Relaxed structures from a DFT study of a Si dangling bond (backed by two C and one N) near the interface of nitrided SiO2 on 4H-SiC(11-20)

They can include metastable forms and reference structures, such as a clean host or a free molecule. Learned potentials proposed many of the starting structures, and made any amorphous part.

A reaction's end (C68H6N12O61Si107), relaxed in r2SCAN:
254
Lattice="10.6618 0 0 0 10.0772 0 0.2082 1.0451 27.3764" pbc="T T T"
Si 2.635 0.175 0.596
C 2.724 2.137 0.566
Si 0.949 2.888 0.634
Si 8.016 0.407 0.722
Si 9.95 5.392 0.679
Si 6.197 7.824 0.708
C 6.302 9.697 0.697
Si 6.27 2.862 0.782
N 0.876 4.651 0.849
Si 4.59 5.296 0.78
Si 0.935 7.848 0.768
N 1.005 9.611 0.846
N 7.855 2.158 0.904
N 6.213 4.614 0.896
N 4.623 7.047 0.906
N 10.009 7.143 0.894
C 0.041 2.135 2.129
C 8.934 4.675 2.121
C 7.204 7.18 2.149
C 3.618 9.667 2.125
Si 0.075 0.246 2.166
Si 5.375 0.271 2.196
C 5.348 2.154 2.243
Si 3.583 2.752 2.203
Si 8.912 2.785 2.172
C 3.583 4.65 2.219
Si 1.819 5.281 2.2
Si 7.165 5.293 2.196
C 1.873 7.161 2.217
Si 3.644 7.761 2.206
Si 8.979 7.807 2.176
C 8.961 9.708 2.152
Si 2.718 0.227 3.707
Si 8.068 0.256 3.729
C 2.692 2.126 3.725
C 8.063 2.159 3.745
Si 0.917 2.76 3.718
C 0.934 4.653 3.744
Si 9.821 5.291 3.722
C 9.829 7.192 3.745
Si 6.297 7.807 3.729
C 0.937 9.695 3.735
C 6.285 9.699 3.724
Si 6.27 2.775 3.76
C 6.284 4.669 3.756
Si 4.494 5.283 3.76
C 4.516 7.184 3.763
Si 0.956 7.802 3.75
Si 0.059 0.248 5.277
Si 5.392 0.247 5.267
C 0.048 2.142 5.269
C 5.379 2.143 5.284
Si 3.598 2.759 5.272
Si 8.937 2.77 5.283
C 3.603 4.649 5.287
C 8.938 4.659 5.269
Si 1.825 5.281 5.281
Si 7.163 5.292 5.286
C 1.84 7.179 5.283
C 7.174 7.186 5.272
Si 3.618 7.805 5.287
Si 8.948 7.809 5.28
C 3.612 9.694 5.26
C 8.943 9.697 5.272
C 2.714 2.141 6.816
C 8.045 2.146 6.821
Si 0.938 2.765 6.81
Si 6.268 2.77 6.818
C 0.94 4.654 6.818
C 6.272 4.658 6.822
Si 4.495 5.285 6.822
Si 9.828 5.289 6.811
C 4.502 7.182 6.825
C 9.834 7.183 6.815
Si 0.949 7.805 6.816
Si 6.278 7.808 6.808
C 0.945 9.694 6.821
C 6.275 9.696 6.807
Si 2.72 10.325 6.809
Si 8.053 10.328 6.812
C 5.378 2.145 8.349
C 10.711 2.141 8.348
C 1.838 7.181 8.348
C 7.169 7.183 8.341
Si 8.945 7.806 8.348
Si 5.385 10.328 8.343
Si 3.602 2.767 8.359
Si 8.934 2.767 8.358
C 3.604 4.656 8.357
C 8.937 4.655 8.351
Si 1.828 5.286 8.354
Si 7.162 5.29 8.354
Si 3.613 7.807 8.36
C 3.608 9.697 8.354
C 8.942 9.695 8.351
Si 10.718 10.325 8.364
C 2.709 2.143 9.905
C 8.04 2.144 9.898
Si 0.93 2.762 9.89
Si 6.263 2.771 9.884
C 0.937 4.651 9.889
C 6.271 4.66 9.89
Si 4.496 5.289 9.891
Si 9.822 5.284 9.891
C 4.508 7.186 9.9
C 9.838 7.179 9.879
Si 0.954 7.803 9.883
Si 6.284 7.809 9.878
C 0.945 9.692 9.915
C 6.276 9.697 9.873
Si 2.72 10.324 9.902
Si 8.054 10.327 9.89
C 10.703 2.138 11.422
C 5.376 2.155 11.416
Si 3.589 2.773 11.448
Si 8.918 2.755 11.446
C 8.923 4.649 11.436
C 3.617 4.665 11.429
Si 1.831 5.276 11.422
Si 7.149 5.294 11.427
C 1.847 7.183 11.406
C 7.176 7.191 11.408
Si 3.628 7.807 11.445
Si 8.963 7.808 11.414
C 3.608 9.703 11.45
C 8.937 9.701 11.431
Si 5.395 10.33 11.405
Si 10.715 10.317 11.468
Si 9.844 5.293 12.947
C 9.886 7.177 12.941
C 6.29 9.701 12.944
C 8.014 2.139 13.021
C 2.664 2.151 13.033
Si 0.886 2.727 12.991
Si 6.247 2.777 12.968
C 0.93 4.633 12.97
C 6.263 4.667 13.004
Si 4.479 5.298 12.991
C 4.551 7.181 13.015
Si 0.992 7.799 12.962
Si 6.316 7.804 12.967
Si 2.699 10.342 12.999
Si 8.069 10.309 13
C 0.945 9.684 13.073
N 2.013 7.117 14.226
N 10.549 2.003 14.274
N 5.229 2.147 14.261
N 3.49 4.634 14.309
N 7.318 7.141 14.267
N 9.004 9.579 14.33
Si 1.878 5.385 14.404
Si 7.244 5.382 14.447
Si 8.932 7.826 14.416
Si 5.341 10.454 14.364
Si 8.988 2.777 14.506
Si 3.641 2.881 14.464
C 9.001 4.677 14.537
Si 3.585 7.829 14.482
C 3.643 9.694 14.476
Si 10.583 10.339 14.561
H 3.136 10.052 15.383
O 6.32 10.072 15.581
O 0.919 5.2 15.729
O 9.648 7.136 15.724
O 6.468 4.892 15.785
O 8.432 2.161 15.907
Si 9.972 5.527 15.916
O 4.155 7.326 15.922
O 3.138 2.529 15.994
O 0.43 9.942 16.09
H 7.549 2.357 16.232
H 0.28 3.122 16.486
H 10.295 2.921 16.77
O 4.172 4.673 17.129
Si 5.756 5.034 17.211
Si 6.388 9.982 17.161
Si 3.345 3.315 17.416
O 9.499 5.164 17.422
Si 4.649 7.571 17.44
O 5.131 9.1 17.65
O 7.761 9.304 17.595
O 6.406 1.403 17.734
O 5.877 6.553 17.727
Si 0.548 9.915 17.725
O 1.924 3.57 18.103
O 6.428 3.969 18.221
O 1.961 9.287 18.203
O 0.494 1.337 18.285
O 4.231 2.486 18.503
O 3.492 7.27 18.526
O 10.074 9.089 18.552
Si 5.835 2.545 18.705
Si 0.972 2.657 19.046
Si 9.868 5.022 18.986
Si 8.528 9.246 19.007
O 0.447 6.014 19.336
Si 2.756 8.453 19.346
O 10.307 3.516 19.384
O 7.891 7.993 19.803
O 8.625 5.463 19.939
O 8.274 10.559 19.937
O 3.908 9.332 20.062
O 6.321 2.303 20.206
O 1.849 2.254 20.334
O 1.799 7.876 20.519
Si 0.667 6.76 20.759
Si 8.439 6.845 20.786
Si 7.215 1.177 20.955
O 9.908 7.386 21.242
O 6.144 10.124 21.437
Si 4.554 9.774 21.471
Si 2.381 1.857 21.785
O 3.768 1.047 21.858
O 1.042 5.686 21.917
O 7.468 6.618 22.049
O 8.052 1.943 22.116
O 1.196 0.989 22.485
O 4.3 8.574 22.527
O 9.684 4.091 22.637
O 2.684 3.176 22.673
O 7.002 4.207 22.935
Si 8.323 3.261 23.03
Si 10.836 5.132 23.172
Si 6.835 5.783 23.299
O 5.299 6.298 23.553
Si 4.938 7.877 23.834
O 10.16 6.345 23.969
O 6.391 8.528 24.049
Si 1.03 10.844 24.078
Si 2.313 3.391 24.228
O 1.183 4.527 24.27
O 10.139 10.715 24.433
O 1.915 9.583 24.522
O 8.582 2.78 24.562
O 7.676 5.97 24.681
O 1.652 2.051 24.847
O 8.882 8.249 25.041
O 7.563 10.518 25.008
O 3.602 3.757 25.107
Si 9.087 6.648 25.116
O 4.011 8.22 25.131
Si 8.897 1.327 25.189
Si 7.429 8.93 25.191
Si 2.856 9.171 25.769
Si 4.047 4.003 26.633
O 9.534 6.121 26.58
O 6.903 8.401 26.619
O 3.398 10.491 26.613
O 9.171 1.318 26.775
O 5.599 3.482 26.831
H 0.415 3.621 26.777
O 4.114 5.632 26.849
O 1.891 8.369 26.794
H 5.971 11.088 27.182

A reaction's end (C68H6N12O61Si107), relaxed in HSE06:
254
Lattice="10.6618 0 0 0 10.0772 0 0.2082 1.0451 27.3764" pbc="T T T"
Si 2.63 0.181 0.616
C 2.72 2.144 0.596
Si 8.01 0.417 0.741
Si 0.947 2.896 0.66
Si 9.947 5.401 0.691
Si 6.197 7.83 0.726
C 6.299 9.704 0.716
Si 6.264 2.868 0.808
Si 4.593 5.302 0.811
Si 0.933 7.857 0.784
N 7.847 2.163 0.928
N 6.211 4.618 0.921
N 0.871 4.657 0.868
N 4.629 7.051 0.93
N 10.011 7.148 0.914
N 1.003 9.618 0.869
C 0.035 2.141 2.147
C 8.932 4.681 2.133
C 3.616 9.672 2.14
Si 0.072 0.252 2.184
Si 5.373 0.277 2.213
Si 3.578 2.757 2.224
Si 8.907 2.79 2.188
C 3.579 4.655 2.24
Si 1.815 5.287 2.215
Si 7.165 5.299 2.214
C 1.876 7.167 2.228
C 7.207 7.185 2.163
Si 3.646 7.766 2.222
Si 8.98 7.812 2.191
C 8.96 9.714 2.165
C 5.342 2.159 2.263
Si 2.716 0.232 3.719
Si 8.066 0.262 3.739
C 2.687 2.13 3.74
Si 0.913 2.765 3.731
Si 9.82 5.297 3.73
Si 6.297 7.812 3.739
C 0.936 9.7 3.748
C 6.284 9.704 3.736
C 8.059 2.164 3.757
Si 6.268 2.781 3.773
C 0.931 4.658 3.755
C 6.282 4.675 3.769
Si 4.492 5.289 3.774
C 4.518 7.189 3.776
C 9.831 7.197 3.755
Si 0.956 7.807 3.759
Si 0.056 0.254 5.286
Si 5.39 0.253 5.275
C 0.044 2.147 5.278
C 5.375 2.147 5.292
Si 3.595 2.764 5.281
Si 8.934 2.776 5.289
C 3.6 4.654 5.296
C 8.936 4.665 5.273
Si 1.825 5.287 5.287
Si 7.163 5.298 5.294
C 1.841 7.184 5.289
C 7.175 7.191 5.278
Si 3.618 7.811 5.295
Si 8.948 7.814 5.287
C 3.611 9.699 5.268
C 8.942 9.703 5.278
C 2.71 2.146 6.82
C 8.041 2.151 6.82
Si 0.935 2.771 6.814
Si 6.265 2.775 6.821
C 0.938 4.659 6.82
C 6.27 4.664 6.824
Si 4.494 5.291 6.825
Si 9.828 5.295 6.811
C 4.503 7.187 6.829
C 9.835 7.188 6.817
Si 0.948 7.811 6.818
Si 6.278 7.813 6.811
C 0.944 9.699 6.825
C 6.274 9.701 6.811
Si 2.718 10.331 6.814
Si 8.05 10.334 6.814
C 10.707 2.147 8.349
C 5.373 2.15 8.347
C 8.935 4.661 8.345
C 1.839 7.186 8.346
C 7.17 7.189 8.34
Si 8.945 7.812 8.346
C 8.941 9.7 8.349
Si 5.382 10.334 8.344
Si 3.598 2.772 8.359
Si 8.931 2.772 8.352
C 3.602 4.662 8.355
Si 1.828 5.292 8.351
Si 7.162 5.296 8.352
Si 3.612 7.813 8.36
C 3.606 9.702 8.354
Si 10.716 10.331 8.365
C 2.704 2.148 9.901
C 8.035 2.149 9.881
Si 0.927 2.767 9.889
Si 6.259 2.776 9.875
C 0.935 4.657 9.881
C 6.269 4.665 9.883
Si 4.496 5.295 9.885
Si 9.822 5.29 9.881
C 4.509 7.191 9.896
C 9.839 7.184 9.873
Si 0.954 7.809 9.878
Si 6.284 7.815 9.873
C 0.944 9.698 9.913
C 6.274 9.703 9.871
Si 2.718 10.329 9.9
Si 8.051 10.333 9.884
C 10.697 2.142 11.419
C 5.369 2.16 11.401
Si 3.583 2.777 11.441
Si 8.914 2.76 11.422
C 3.615 4.67 11.417
C 8.921 4.656 11.419
Si 1.831 5.282 11.408
Si 7.148 5.3 11.417
C 1.849 7.189 11.397
C 7.176 7.196 11.398
Si 3.628 7.812 11.438
Si 8.963 7.815 11.403
C 3.607 9.709 11.444
C 8.938 9.704 11.421
Si 5.393 10.337 11.401
Si 10.713 10.323 11.464
Si 6.242 2.78 12.948
C 0.927 4.637 12.945
Si 9.846 5.304 12.922
C 9.888 7.189 12.926
Si 0.992 7.807 12.949
C 6.293 9.706 12.94
C 8.009 2.141 12.97
C 2.655 2.155 13.021
Si 0.876 2.733 12.989
C 6.262 4.672 12.991
Si 4.478 5.302 12.974
C 4.552 7.184 13.003
Si 6.318 7.81 12.954
Si 2.699 10.347 12.991
Si 8.071 10.314 12.983
C 0.942 9.696 13.069
N 5.218 2.148 14.229
N 2.009 7.115 14.205
N 7.324 7.149 14.246
N 10.544 2.025 14.296
N 3.485 4.636 14.281
N 9.004 9.595 14.326
Si 3.638 2.886 14.44
Si 1.877 5.383 14.373
Si 7.253 5.392 14.425
Si 8.935 7.832 14.402
Si 5.34 10.463 14.356
Si 8.961 2.794 14.456
C 9.005 4.692 14.497
Si 3.579 7.826 14.468
C 3.643 9.693 14.466
Si 10.585 10.356 14.563
H 3.135 10.05 15.37
H 8.226 2.326 15.62
O 6.304 10.106 15.594
O 0.916 5.169 15.691
O 9.645 7.125 15.707
O 6.515 4.907 15.778
Si 9.981 5.518 15.874
O 4.128 7.299 15.906
O 3.137 2.546 15.971
O 0.444 9.956 16.079
O 4.202 4.68 17.069
Si 5.783 5.023 17.188
Si 6.315 9.953 17.172
Si 3.337 3.359 17.371
O 9.546 5.098 17.377
Si 4.619 7.525 17.424
O 9.062 1.712 17.549
H 8.113 1.812 17.458
O 5.053 9.069 17.613
O 7.675 9.271 17.631
O 5.875 6.542 17.71
Si 0.573 9.952 17.713
O 6.315 1.357 17.79
O 1.931 3.689 18.065
O 6.414 3.942 18.209
O 1.909 9.152 18.176
O 0.834 1.36 18.257
H 9.302 2.281 18.285
O 4.175 2.528 18.492
O 3.494 7.206 18.534
O 10.054 9.227 18.561
Si 5.771 2.548 18.716
Si 9.884 5.002 18.948
Si 1.076 2.721 19.034
Si 8.507 9.305 19.007
O 10.315 3.469 19.309
O 0.464 5.961 19.342
Si 2.733 8.387 19.334
O 7.946 8.011 19.804
O 8.634 5.459 19.88
O 8.21 10.573 19.983
O 3.866 9.293 20.052
O 6.258 2.319 20.219
O 1.872 2.433 20.392
O 1.807 7.809 20.53
Si 0.674 6.701 20.77
Si 8.45 6.829 20.758
Si 7.145 1.192 20.979
O 9.92 7.323 21.248
O 6.084 10.13 21.438
Si 4.501 9.761 21.456
O 3.723 1.041 21.815
Si 2.386 1.917 21.809
O 1.032 5.628 21.93
O 7.463 6.592 22.007
O 7.982 1.961 22.134
O 1.184 1.064 22.498
O 4.267 8.585 22.536
O 2.755 3.185 22.735
O 9.637 4.098 22.66
O 6.963 4.221 22.957
Si 8.275 3.27 23.052
Si 10.811 5.116 23.19
Si 6.826 5.804 23.285
O 5.296 6.328 23.544
Si 4.92 7.898 23.839
O 10.171 6.346 23.988
O 6.37 8.547 24.064
Si 1.023 10.876 24.087
Si 2.319 3.4 24.267
O 1.152 4.495 24.279
O 10.133 10.754 24.443
O 1.896 9.605 24.524
O 8.542 2.784 24.577
O 7.68 5.995 24.658
O 1.666 2.056 24.877
O 8.87 8.258 25.043
O 7.558 10.52 25.023
Si 9.086 6.661 25.12
O 3.988 8.241 25.131
Si 8.881 1.34 25.203
O 3.586 3.792 25.154
Si 7.417 8.935 25.203
Si 2.835 9.191 25.773
O 9.527 6.144 26.59
O 6.901 8.415 26.634
O 3.381 10.5 26.628
Si 4.043 4.019 26.673
O 9.154 1.335 26.787
H 0.421 3.629 26.799
O 1.874 8.391 26.798
O 5.592 3.493 26.861
O 4.114 5.644 26.883
H 5.969 11.095 27.202

A reaction's end (C68H6N12O61Si107), relaxed in HSE06:
254
Lattice="10.6618 0 0 0 10.0772 0 0.2082 1.0451 27.3764" pbc="T T T"
Si 2.632 0.172 0.615
C 2.722 2.134 0.579
Si 8.012 0.406 0.744
Si 0.949 2.885 0.654
Si 9.952 5.391 0.694
Si 6.198 7.818 0.727
C 6.301 9.692 0.719
Si 6.261 2.855 0.801
Si 4.59 5.286 0.797
Si 0.938 7.846 0.785
N 7.845 2.153 0.929
N 0.873 4.646 0.868
N 6.21 4.605 0.916
N 4.629 7.036 0.925
N 10.015 7.138 0.917
N 1.005 9.607 0.869
C 0.038 2.13 2.144
C 8.933 4.67 2.133
C 3.618 9.66 2.139
Si 0.074 0.241 2.184
Si 5.374 0.265 2.213
Si 3.579 2.746 2.213
Si 8.908 2.779 2.188
C 3.58 4.643 2.233
Si 1.817 5.275 2.215
Si 7.163 5.286 2.211
C 1.877 7.155 2.23
C 7.208 7.173 2.164
Si 3.648 7.753 2.22
Si 8.982 7.8 2.193
C 8.962 9.703 2.169
C 5.342 2.147 2.259
Si 2.718 0.22 3.718
Si 8.068 0.251 3.742
C 2.689 2.119 3.734
Si 0.915 2.754 3.729
Si 9.821 5.285 3.732
Si 6.299 7.8 3.74
C 0.938 9.689 3.749
C 6.286 9.693 3.738
C 8.061 2.153 3.759
Si 6.269 2.769 3.77
C 0.933 4.647 3.756
C 6.284 4.663 3.768
Si 4.494 5.277 3.77
C 4.519 7.177 3.775
C 9.832 7.186 3.758
Si 0.958 7.796 3.76
Si 0.059 0.242 5.287
Si 5.393 0.242 5.277
C 0.046 2.136 5.278
C 5.378 2.136 5.291
Si 3.597 2.753 5.277
Si 8.937 2.764 5.294
C 3.603 4.643 5.294
C 8.938 4.654 5.277
Si 1.826 5.276 5.288
Si 7.164 5.286 5.295
C 1.843 7.173 5.291
C 7.177 7.18 5.28
Si 3.62 7.799 5.295
Si 8.95 7.803 5.29
C 3.613 9.688 5.269
C 8.944 9.692 5.282
C 2.713 2.135 6.819
C 8.045 2.14 6.83
Si 0.938 2.76 6.815
Si 6.268 2.764 6.821
C 0.94 4.648 6.823
C 6.273 4.653 6.828
Si 4.496 5.28 6.826
Si 9.83 5.284 6.816
C 4.505 7.176 6.829
C 9.838 7.177 6.822
Si 0.951 7.8 6.821
Si 6.28 7.802 6.813
C 0.946 9.688 6.828
C 6.277 9.69 6.815
Si 2.721 10.319 6.814
Si 8.053 10.323 6.82
C 5.377 2.14 8.346
C 1.841 7.176 8.349
C 7.173 7.178 8.343
Si 5.386 10.323 8.348
C 10.711 2.135 8.351
Si 3.602 2.761 8.358
Si 8.936 2.761 8.365
C 8.938 4.65 8.354
C 3.606 4.651 8.358
Si 1.83 5.281 8.354
Si 7.165 5.286 8.358
Si 3.616 7.802 8.361
Si 8.948 7.801 8.352
C 3.61 9.691 8.356
C 8.944 9.69 8.357
Si 10.719 10.32 8.368
C 2.709 2.137 9.902
C 8.039 2.139 9.905
Si 0.93 2.756 9.89
Si 6.265 2.767 9.874
C 0.938 4.646 9.886
C 6.274 4.656 9.893
Si 4.5 5.284 9.888
Si 9.823 5.278 9.891
C 4.513 7.181 9.896
C 9.842 7.174 9.881
Si 0.957 7.798 9.881
Si 6.288 7.804 9.876
C 0.947 9.687 9.916
C 6.278 9.691 9.878
Si 2.723 10.319 9.902
Si 8.054 10.322 9.894
C 10.695 2.131 11.418
C 5.385 2.153 11.395
Si 3.593 2.765 11.44
C 8.921 4.643 11.435
C 3.621 4.658 11.421
Si 1.836 5.272 11.413
Si 7.15 5.29 11.434
C 1.855 7.178 11.399
C 7.18 7.186 11.401
Si 3.635 7.802 11.438
Si 8.966 7.804 11.412
C 3.614 9.699 11.446
C 8.938 9.697 11.434
Si 5.401 10.329 11.41
Si 8.915 2.749 11.454
Si 10.715 10.311 11.466
Si 9.847 5.292 12.935
C 9.896 7.175 12.934
C 2.646 2.142 13.006
Si 0.885 2.725 12.973
Si 6.243 2.772 12.951
C 0.929 4.628 12.95
C 6.266 4.665 13.022
Si 4.481 5.291 12.982
C 4.559 7.173 13.001
Si 1 7.793 12.95
Si 6.325 7.802 12.957
C 6.297 9.695 12.958
Si 2.702 10.335 12.989
Si 8.074 10.302 13.007
C 8.017 2.132 13.051
C 0.948 9.68 13.066
N 5.161 2.118 14.147
N 2.016 7.104 14.21
N 7.34 7.153 14.241
N 10.579 2.016 14.284
N 3.482 4.623 14.284
N 9.017 9.58 14.33
Si 3.613 2.871 14.427
Si 1.88 5.374 14.379
Si 8.947 7.825 14.408
Si 5.33 10.459 14.362
Si 9.017 2.786 14.511
C 9.008 4.68 14.523
Si 7.252 5.404 14.462
Si 3.589 7.815 14.463
C 3.64 9.678 14.467
Si 10.596 10.343 14.553
H 3.131 10.031 15.372
O 6.278 10.231 15.64
O 0.922 5.165 15.7
O 9.65 7.121 15.721
O 8.439 2.231 15.937
O 6.527 5.067 15.86
Si 9.99 5.518 15.886
O 4.17 7.295 15.888
O 3.157 2.528 15.975
H 5.674 2.737 16.106
O 0.439 9.933 16.076
H 6.364 2.747 16.354
H 8.788 2.646 16.728
O 4.175 4.675 17.099
Si 6.344 10.006 17.209
Si 5.749 5.055 17.257
Si 3.344 3.327 17.394
O 9.554 5.06 17.382
Si 4.583 7.572 17.424
O 5.078 9.092 17.596
O 7.721 9.299 17.6
Si 0.507 10.006 17.712
O 5.773 6.558 17.836
O 6.373 1.291 18.034
O 0.375 1.481 18.116
O 1.907 3.584 18.06
O 6.406 3.999 18.293
O 1.917 9.47 18.294
O 3.34 7.339 18.425
O 4.206 2.528 18.516
O 10.038 9.198 18.553
Si 5.802 2.576 18.789
Si 0.944 2.691 19.005
Si 9.874 5.058 18.969
Si 8.49 9.313 19.015
O 0.43 6.07 19.311
Si 2.713 8.513 19.336
O 10.316 3.57 19.413
O 7.884 8.059 19.829
O 8.612 5.529 19.872
O 8.242 10.622 19.953
O 3.941 9.273 20.055
O 1.784 2.195 20.286
O 6.28 2.405 20.31
O 1.768 7.92 20.511
Si 0.649 6.794 20.748
Si 8.424 6.879 20.769
Si 7.185 1.235 20.98
O 9.891 7.399 21.242
O 6.123 10.168 21.444
Si 4.548 9.773 21.461
Si 2.337 1.844 21.748
O 3.713 1.026 21.799
O 1.021 5.709 21.894
O 7.459 6.614 22.026
O 8.05 1.965 22.144
O 1.165 0.991 22.481
O 4.308 8.596 22.54
O 2.672 3.16 22.634
O 9.675 4.12 22.666
O 6.999 4.225 22.962
Si 8.319 3.281 23.057
Si 0.178 5.159 23.168
Si 6.84 5.804 23.297
O 5.307 6.323 23.56
Si 4.939 7.898 23.846
O 10.189 6.367 23.991
O 6.39 8.544 24.073
Si 1.019 10.859 24.076
Si 2.328 3.397 24.196
O 1.217 4.549 24.232
O 1.903 9.603 24.534
O 10.136 10.736 24.455
O 8.577 2.791 24.584
O 7.696 5.999 24.667
O 1.651 2.072 24.821
O 7.563 10.526 25.032
O 3.602 3.752 25.106
Si 9.102 6.667 25.125
O 3.999 8.239 25.132
O 8.885 8.264 25.06
Si 8.891 1.34 25.209
Si 7.431 8.939 25.212
Si 2.843 9.185 25.776
Si 4.043 3.997 26.637
O 9.539 6.136 26.59
O 6.908 8.409 26.638
O 3.385 10.497 26.627
O 9.162 1.33 26.795
O 5.593 3.477 26.849
H 0.418 3.623 26.793
O 1.885 8.381 26.803
O 4.115 5.622 26.866
H 5.972 11.083 27.204
